Relaxed crystal structures

AuInTe2 (C2/c), relaxed in r2SCAN+rVV10:
{"group": "C2/c", "cell": {"a": 12.148, "b": 7.136, "c": 12.156, "beta": 107.28}, "sites": [["Au", "4e", 0, 0.2775, 0.25], ["Au", "4e", 0, 0.7232, 0.25], ["In", "8f", 0.2555, 0.5, 0.5066], ["Te", "8f", 0.2237, 0.26, 0.3132], ["Te", "8f", 0.063, 0.7428, 0.4735]]}
